Relaxed structures from a DFT study of SF4 adsorbed on Ir(111), with a quarter layer of O in fcc hollows (2×2)

They can include metastable forms and reference structures, such as a clean host or a free molecule. Learned potentials proposed many of the starting structures, and made any amorphous part.

A slab (F4Ir64O4S), relaxed in r2SCAN+rVV10 with the first 32 atoms held:
73
Lattice="10.8437 0 0 -5.4218 9.3909 0 0 0 29" pbc="T T F"
Ir 0 1.565 5
Ir 2.711 1.565 5
Ir 5.422 1.565 5
Ir 8.133 1.565 5
Ir -1.355 3.913 5
Ir 1.355 3.913 5
Ir 4.066 3.913 5
Ir 6.777 3.913 5
Ir -2.711 6.261 5
Ir 0 6.261 5
Ir 2.711 6.261 5
Ir 5.422 6.261 5
Ir -4.066 8.608 5
Ir -1.355 8.608 5
Ir 1.355 8.608 5
Ir 4.066 8.608 5
Ir 1.355 0.783 7.213
Ir 4.066 0.783 7.213
Ir 6.777 0.783 7.213
Ir 9.488 0.783 7.213
Ir 0 3.13 7.213
Ir 2.711 3.13 7.213
Ir 5.422 3.13 7.213
Ir 8.133 3.13 7.213
Ir -1.355 5.478 7.213
Ir 1.355 5.478 7.213
Ir 4.066 5.478 7.213
Ir 6.777 5.478 7.213
Ir -2.711 7.826 7.213
Ir 0 7.826 7.213
Ir 2.711 7.826 7.213
Ir 5.422 7.826 7.213
Ir -1.354 2.348 9.379
Ir 1.361 2.346 9.383
Ir 4.075 2.349 9.382
Ir 6.781 2.34 9.394
Ir -2.703 4.69 9.374
Ir -0.001 4.692 9.375
Ir 2.721 4.695 9.377
Ir 5.424 4.693 9.377
Ir -4.065 7.045 9.378
Ir -1.346 7.042 9.39
Ir 4.063 7.045 9.394
Ir 1.359 7.053 9.399
Ir -2.705 9.383 9.383
Ir 0.015 9.383 9.395
Ir 2.7 9.381 9.408
Ir 5.424 9.384 9.378
Ir 0.081 1.616 11.618
Ir 2.639 1.616 11.623
Ir 5.487 1.615 11.632
Ir 8.069 1.61 11.626
Ir 1.359 3.847 11.621
Ir -1.356 3.911 11.555
Ir 4.072 3.915 11.551
Ir 6.78 3.861 11.628
Ir -2.666 6.287 11.624
Ir -0.067 6.277 11.606
Ir 2.777 6.284 11.626
Ir 5.374 6.292 11.633
Ir -1.379 8.539 11.61
Ir 4.08 8.54 11.622
Ir -4.067 8.61 11.553
Ir 1.346 8.589 11.843
O 4.045 0.809 12.798
O 9.526 0.821 12.785
O 1.351 5.456 12.821
O 6.779 5.479 12.846
S 1.264 8.469 14.069
F -0.359 8.153 14.217
F 2.846 8.726 14.381
F 1.43 7.212 14.994
F 6.412 0.266 15.055

A slab (F4Ir64O4S), relaxed in r2SCAN+rVV10 with the first 32 atoms held:
73
Lattice="10.8437 0 0 -5.4218 9.3909 0 0 0 29" pbc="T T F"
Ir 0 1.565 5
Ir 2.711 1.565 5
Ir 5.422 1.565 5
Ir 8.133 1.565 5
Ir -1.355 3.913 5
Ir 1.355 3.913 5
Ir 4.066 3.913 5
Ir 6.777 3.913 5
Ir -2.711 6.261 5
Ir 0 6.261 5
Ir 2.711 6.261 5
Ir 5.422 6.261 5
Ir -4.066 8.608 5
Ir -1.355 8.608 5
Ir 1.355 8.608 5
Ir 4.066 8.608 5
Ir 1.355 0.783 7.213
Ir 4.066 0.783 7.213
Ir 6.777 0.783 7.213
Ir 9.488 0.783 7.213
Ir 0 3.13 7.213
Ir 2.711 3.13 7.213
Ir 5.422 3.13 7.213
Ir 8.133 3.13 7.213
Ir -1.355 5.478 7.213
Ir 1.355 5.478 7.213
Ir 4.066 5.478 7.213
Ir 6.777 5.478 7.213
Ir -2.711 7.826 7.213
Ir 0 7.826 7.213
Ir 2.711 7.826 7.213
Ir 5.422 7.826 7.213
Ir 1.358 2.346 9.398
Ir 4.069 2.348 9.383
Ir 6.782 2.347 9.398
Ir -1.352 2.353 9.402
Ir -2.701 4.689 9.388
Ir -0.003 4.69 9.403
Ir 2.718 4.691 9.377
Ir 5.421 4.69 9.379
Ir -4.062 7.046 9.379
Ir -1.351 7.04 9.398
Ir 1.361 7.046 9.379
Ir 4.075 7.038 9.407
Ir -5.415 9.387 9.377
Ir -2.709 9.388 9.383
Ir 0.008 9.386 9.381
Ir 2.711 9.385 9.38
Ir 0.066 1.59 11.629
Ir 2.654 1.599 11.636
Ir 5.475 1.595 11.633
Ir 8.064 1.59 11.629
Ir 1.368 3.846 11.628
Ir 6.762 3.844 11.612
Ir -1.357 3.914 11.599
Ir 4.07 3.914 11.559
Ir -2.663 6.311 11.603
Ir -0.056 6.306 11.629
Ir 2.766 6.291 11.636
Ir 5.371 6.289 11.626
Ir -1.354 8.549 11.633
Ir 4.068 8.542 11.636
Ir -4.067 8.606 11.559
Ir 1.358 8.606 11.561
O 4.067 0.783 12.841
O 9.484 0.79 12.829
O 1.346 5.476 12.835
O 6.801 5.459 12.869
F -1.363 3.869 13.796
S -2.383 5.152 14.776
F 7.528 3.956 15.088
F -3.249 6.121 15.715
F -1.346 4.905 15.911

A slab (F4Ir64O4S), relaxed in r2SCAN+rVV10 with the first 32 atoms held:
73
Lattice="10.8437 0 0 -5.4218 9.3909 0 0 0 29" pbc="T T F"
Ir 0 1.565 5
Ir 2.711 1.565 5
Ir 5.422 1.565 5
Ir 8.133 1.565 5
Ir -1.355 3.913 5
Ir 1.355 3.913 5
Ir 4.066 3.913 5
Ir 6.777 3.913 5
Ir -2.711 6.261 5
Ir 0 6.261 5
Ir 2.711 6.261 5
Ir 5.422 6.261 5
Ir -4.066 8.608 5
Ir -1.355 8.608 5
Ir 1.355 8.608 5
Ir 4.066 8.608 5
Ir 1.355 0.783 7.213
Ir 4.066 0.783 7.213
Ir 6.777 0.783 7.213
Ir 9.488 0.783 7.213
Ir 0 3.13 7.213
Ir 2.711 3.13 7.213
Ir 5.422 3.13 7.213
Ir 8.133 3.13 7.213
Ir -1.355 5.478 7.213
Ir 1.355 5.478 7.213
Ir 4.066 5.478 7.213
Ir 6.777 5.478 7.213
Ir -2.711 7.826 7.213
Ir 0 7.826 7.213
Ir 2.711 7.826 7.213
Ir 5.422 7.826 7.213
Ir -1.349 2.347 9.373
Ir 1.359 2.346 9.393
Ir 4.073 2.349 9.373
Ir 6.783 2.341 9.401
Ir -2.711 4.716 9.406
Ir -0.001 4.694 9.38
Ir 2.723 4.695 9.376
Ir 5.423 4.703 9.39
Ir -1.361 7.042 9.422
Ir 1.361 7.042 9.372
Ir 4.071 7.044 9.421
Ir -5.402 9.371 9.407
Ir -2.721 9.38 9.405
Ir 0.002 9.38 9.365
Ir 2.724 9.385 9.375
Ir -4.066 7.048 9.467
Ir 4.086 3.909 11.541
Ir 6.78 3.86 11.543
Ir 0.049 1.627 11.623
Ir 2.665 1.63 11.624
Ir 5.469 1.571 11.625
Ir 8.092 1.582 11.627
Ir -1.376 3.919 11.554
Ir 1.353 3.864 11.633
Ir -2.673 6.253 11.593
Ir -0.007 6.281 11.611
Ir 2.718 6.293 11.599
Ir -4.059 8.624 11.598
Ir -1.306 8.586 11.604
Ir 1.358 8.612 11.561
Ir 4.025 8.568 11.618
Ir 5.412 6.237 11.759
O 4.048 0.799 12.849
O 9.515 0.802 12.846
O 1.35 5.454 12.872
F -2.626 6.236 13.542
F -4.003 8.8 13.515
S 5.424 5.784 13.902
O 5.993 4.559 14.359
F 3.945 5.808 14.47
F 5.887 6.896 14.874

A slab (F4Ir64O4S), relaxed in rev-vdW-DF2 with the first 32 atoms held:
73
Lattice="10.9141 0 0 -5.4571 9.4519 0 0 0 29.1885" pbc="T T F"
Ir 0 1.575 5.033
Ir 2.729 1.575 5.033
Ir 5.457 1.575 5.033
Ir 8.186 1.575 5.033
Ir -1.364 3.938 5.033
Ir 1.364 3.938 5.033
Ir 4.092 3.938 5.033
Ir 6.821 3.938 5.033
Ir -2.729 6.302 5.033
Ir 0 6.302 5.033
Ir 2.729 6.302 5.033
Ir 5.457 6.302 5.033
Ir -4.092 8.664 5.033
Ir -1.364 8.664 5.033
Ir 1.364 8.664 5.033
Ir 4.092 8.664 5.033
Ir 1.364 0.788 7.26
Ir 4.092 0.788 7.26
Ir 6.821 0.788 7.26
Ir 9.55 0.788 7.26
Ir 0 3.15 7.26
Ir 2.729 3.15 7.26
Ir 5.457 3.15 7.26
Ir 8.186 3.15 7.26
Ir -1.364 5.514 7.26
Ir 1.364 5.514 7.26
Ir 4.092 5.514 7.26
Ir 6.821 5.514 7.26
Ir -2.729 7.877 7.26
Ir 0 7.877 7.26
Ir 2.729 7.877 7.26
Ir 5.457 7.877 7.26
Ir -1.365 2.363 9.441
Ir 1.369 2.361 9.448
Ir 4.099 2.365 9.441
Ir -2.721 4.721 9.437
Ir 0 4.726 9.441
Ir 2.736 4.726 9.44
Ir 5.458 4.725 9.44
Ir -4.091 7.088 9.44
Ir -5.454 9.445 9.44
Ir -2.727 9.446 9.44
Ir 6.824 2.356 9.458
Ir -1.357 7.091 9.458
Ir 1.368 7.102 9.466
Ir 4.091 7.09 9.46
Ir 0.011 9.446 9.454
Ir 2.719 9.442 9.466
Ir -1.36 3.936 11.632
Ir 4.098 3.94 11.625
Ir -4.091 8.659 11.625
Ir 0.076 1.611 11.693
Ir 2.671 1.609 11.695
Ir 5.509 1.628 11.692
Ir 8.142 1.619 11.684
Ir 1.372 3.856 11.694
Ir 6.827 3.889 11.7
Ir -2.683 6.321 11.7
Ir -0.059 6.317 11.683
Ir 2.792 6.331 11.702
Ir 5.412 6.328 11.705
Ir -1.384 8.594 11.691
Ir 4.099 8.594 11.702
Ir 1.344 8.676 11.9
O 4.076 0.797 12.904
O 9.596 0.796 12.888
O 1.381 5.471 12.89
O 6.824 5.512 12.936
S 1.215 8.743 14.189
F 7.487 0.729 14.416
F 0.339 7.337 14.403
F 0.106 9.397 15.131
F 2.262 8.116 15.213

A slab (F4Ir64O4S), relaxed in vdW-DF2 with the first 32 atoms held:
73
Lattice="11.2731 0 0 -5.6365 9.7628 0 0 0 30.1484" pbc="T T F"
Ir 0 1.627 5.198
Ir 2.818 1.627 5.198
Ir 5.637 1.627 5.198
Ir 8.455 1.627 5.198
Ir -1.409 4.068 5.198
Ir 1.409 4.068 5.198
Ir 4.227 4.068 5.198
Ir 7.045 4.068 5.198
Ir -2.818 6.509 5.198
Ir 0 6.509 5.198
Ir 2.818 6.509 5.198
Ir 5.637 6.509 5.198
Ir -4.227 8.949 5.198
Ir -1.409 8.949 5.198
Ir 1.409 8.949 5.198
Ir 4.227 8.949 5.198
Ir 1.409 0.814 7.499
Ir 4.227 0.814 7.499
Ir 7.045 0.814 7.499
Ir 9.864 0.814 7.499
Ir 0 3.254 7.499
Ir 2.818 3.254 7.499
Ir 5.637 3.254 7.499
Ir 8.455 3.254 7.499
Ir -1.409 5.695 7.499
Ir 1.409 5.695 7.499
Ir 4.227 5.695 7.499
Ir 7.045 5.695 7.499
Ir -2.818 8.136 7.499
Ir 0 8.136 7.499
Ir 2.818 8.136 7.499
Ir 5.637 8.136 7.499
Ir -1.407 2.441 9.748
Ir 4.229 2.442 9.745
Ir -2.81 4.877 9.741
Ir 0.001 4.88 9.748
Ir 2.825 4.878 9.741
Ir 5.637 4.88 9.745
Ir -4.226 7.323 9.746
Ir 1.411 7.322 9.745
Ir -5.63 9.759 9.742
Ir -2.818 9.761 9.745
Ir 0.008 9.758 9.739
Ir 2.819 9.761 9.745
Ir 1.41 2.44 9.771
Ir 7.045 2.441 9.767
Ir -1.409 7.322 9.767
Ir 4.226 7.323 9.769
Ir -1.406 4.066 12.005
Ir 4.23 4.067 12.005
Ir -4.225 8.948 12.005
Ir 1.409 8.95 12.011
Ir 0.101 1.681 12.113
Ir 2.724 1.682 12.116
Ir 5.725 1.683 12.103
Ir 8.349 1.688 12.112
Ir 1.413 3.954 12.113
Ir 7.044 3.959 12.11
Ir -2.724 6.565 12.11
Ir -0.105 6.57 12.111
Ir 2.914 6.565 12.111
Ir 5.534 6.568 12.112
Ir -1.413 8.844 12.103
Ir 4.226 8.838 12.111
O 9.863 0.816 13.229
O 1.406 5.695 13.229
O 7.045 5.696 13.236
O 4.234 0.81 13.257
S 0.893 9.251 15.443
F 7.439 0.96 15.504
F 0.045 7.742 15.502
F 2.269 8.439 15.658
F 0.491 9.487 16.989

A slab (F4Ir64O4S), relaxed in rev-vdW-DF2 with the first 32 atoms held:
73
Lattice="10.9141 0 0 -5.4571 9.4519 0 0 0 29.1885" pbc="T T F"
Ir 0 1.575 5.033
Ir 2.729 1.575 5.033
Ir 5.457 1.575 5.033
Ir 8.186 1.575 5.033
Ir -1.364 3.938 5.033
Ir 1.364 3.938 5.033
Ir 4.092 3.938 5.033
Ir 6.821 3.938 5.033
Ir -2.729 6.302 5.033
Ir 0 6.302 5.033
Ir 2.729 6.302 5.033
Ir 5.457 6.302 5.033
Ir -4.092 8.664 5.033
Ir -1.364 8.664 5.033
Ir 1.364 8.664 5.033
Ir 4.092 8.664 5.033
Ir 1.364 0.788 7.26
Ir 4.092 0.788 7.26
Ir 6.821 0.788 7.26
Ir 9.55 0.788 7.26
Ir 0 3.15 7.26
Ir 2.729 3.15 7.26
Ir 5.457 3.15 7.26
Ir 8.186 3.15 7.26
Ir -1.364 5.514 7.26
Ir 1.364 5.514 7.26
Ir 4.092 5.514 7.26
Ir 6.821 5.514 7.26
Ir -2.729 7.877 7.26
Ir 0 7.877 7.26
Ir 2.729 7.877 7.26
Ir 5.457 7.877 7.26
Ir -1.359 2.362 9.434
Ir 4.099 2.364 9.434
Ir -0.001 4.725 9.44
Ir 2.738 4.726 9.437
Ir 1.368 7.087 9.434
Ir 0.001 9.443 9.427
Ir 2.74 9.447 9.436
Ir 1.367 2.363 9.457
Ir 6.827 2.354 9.462
Ir -2.73 4.749 9.465
Ir 5.459 4.735 9.452
Ir -4.093 7.094 9.532
Ir -1.371 7.088 9.488
Ir 4.098 7.09 9.487
Ir -5.438 9.433 9.468
Ir -2.74 9.441 9.466
Ir -1.385 3.943 11.626
Ir 4.112 3.935 11.615
Ir 6.824 3.888 11.615
Ir 1.366 8.669 11.634
Ir 0.043 1.636 11.694
Ir 2.689 1.639 11.695
Ir 5.502 1.582 11.698
Ir 8.147 1.591 11.7
Ir 1.362 3.891 11.705
Ir -2.692 6.29 11.673
Ir -0.005 6.321 11.683
Ir 2.731 6.332 11.67
Ir -1.315 8.647 11.674
Ir 4.05 8.63 11.69
Ir -4.085 8.681 11.675
Ir 5.444 6.277 11.829
O 4.076 0.805 12.939
O 9.575 0.807 12.938
O 1.356 5.487 12.959
F -2.642 6.265 13.635
F -4.029 8.864 13.605
S 5.429 5.829 14.014
O 5.985 4.594 14.496
F 3.92 5.875 14.571
F 5.894 6.962 15.003

A slab (F4Ir64O4S), relaxed in vdW-DF2 with the first 32 atoms held:
73
Lattice="11.2731 0 0 -5.6365 9.7628 0 0 0 30.1484" pbc="T T F"
Ir 0 1.627 5.198
Ir 2.818 1.627 5.198
Ir 5.637 1.627 5.198
Ir 8.455 1.627 5.198
Ir -1.409 4.068 5.198
Ir 1.409 4.068 5.198
Ir 4.227 4.068 5.198
Ir 7.045 4.068 5.198
Ir -2.818 6.509 5.198
Ir 0 6.509 5.198
Ir 2.818 6.509 5.198
Ir 5.637 6.509 5.198
Ir -4.227 8.949 5.198
Ir -1.409 8.949 5.198
Ir 1.409 8.949 5.198
Ir 4.227 8.949 5.198
Ir 1.409 0.814 7.499
Ir 4.227 0.814 7.499
Ir 7.045 0.814 7.499
Ir 9.864 0.814 7.499
Ir 0 3.254 7.499
Ir 2.818 3.254 7.499
Ir 5.637 3.254 7.499
Ir 8.455 3.254 7.499
Ir -1.409 5.695 7.499
Ir 1.409 5.695 7.499
Ir 4.227 5.695 7.499
Ir 7.045 5.695 7.499
Ir -2.818 8.136 7.499
Ir 0 8.136 7.499
Ir 2.818 8.136 7.499
Ir 5.637 8.136 7.499
Ir -1.404 2.437 9.735
Ir 4.229 2.439 9.735
Ir -0.003 4.882 9.74
Ir 2.829 4.882 9.734
Ir 1.409 7.321 9.733
Ir -0.003 9.749 9.731
Ir 2.832 9.756 9.74
Ir 1.408 2.444 9.767
Ir 7.047 2.424 9.762
Ir -2.82 4.91 9.76
Ir 5.633 4.899 9.755
Ir -4.229 7.336 9.842
Ir -1.42 7.322 9.797
Ir 4.229 7.325 9.792
Ir -5.616 9.742 9.775
Ir -2.832 9.754 9.775
Ir 7.044 4.015 11.981
Ir -1.439 4.072 11.994
Ir 4.254 4.066 11.985
Ir -4.222 8.969 12.045
Ir 1.413 8.956 12.009
Ir 0.09 1.732 12.101
Ir 2.725 1.737 12.103
Ir 5.728 1.668 12.104
Ir 8.354 1.683 12.104
Ir 1.405 4.006 12.114
Ir -2.784 6.489 12.052
Ir -0.042 6.553 12.087
Ir 2.85 6.554 12.072
Ir 4.174 8.841 12.096
Ir -1.349 8.867 12.082
Ir 5.615 6.476 12.221
O 4.197 0.835 13.235
O 9.889 0.829 13.217
O 1.398 5.678 13.312
F -4.19 9.154 14.02
F -2.795 6.412 14.066
S 5.603 6.094 14.57
O 6.051 4.827 15.094
F 4.043 6.278 15.093
F 6.139 7.246 15.561
